Relaxed crystal structures

YAgO2 (R-3m), relaxed in r2SCAN:
{"group": "R-3m", "cell": {"a": 3.503, "c": 18.616}, "sites": [["Ag", "3a", 0, 0, 0], ["Y", "3b", 0, 0, 0.5], ["O", "6c", 0, 0, 0.1106]]}

YAgO2 (P63/mmc), relaxed in r2SCAN:
{"group": "P6_3/mmc", "cell": {"a": 3.504, "c": 12.408}, "sites": [["Y", "2a", 0, 0, 0], ["Ag", "2c", "1/3", "2/3", 0.25], ["O", "4f", "1/3", "2/3", 0.0841]]}

YAgO2 (R-3m), relaxed in r2SCAN:
{"group": "R-3m", "cell": {"a": 3.461, "c": 16.469}, "sites": [["Ag", "3a", 0, 0, 0], ["Y", "3b", 0, 0, 0.5], ["O", "6c", 0, 0, 0.2336]]}

YAgO2 (I41/amd), relaxed in r2SCAN:
{"group": "I4_1/amd", "origin": 1, "cell": {"a": 4.557, "c": 11.057}, "sites": [["Y", "4a", 0, 0, 0], ["Ag", "4b", 0, 0, 0.5], ["O", "8e", 0, 0, 0.2067]]}

YAgO2 (P21/c), relaxed in r2SCAN:
{"group": "P2_1/c", "cell": {"a": 6.486, "b": 6.416, "c": 6.481, "beta": 120.7}, "sites": [["Y", "4e", 0.2514, 0.8748, 0.0002], ["Ag", "4e", 0.2159, 0.3747, 0.0333], ["O", "4e", 0.9627, 0.1355, 0.8083], ["O", "4e", 0.4466, 0.6136, 0.2837]]}
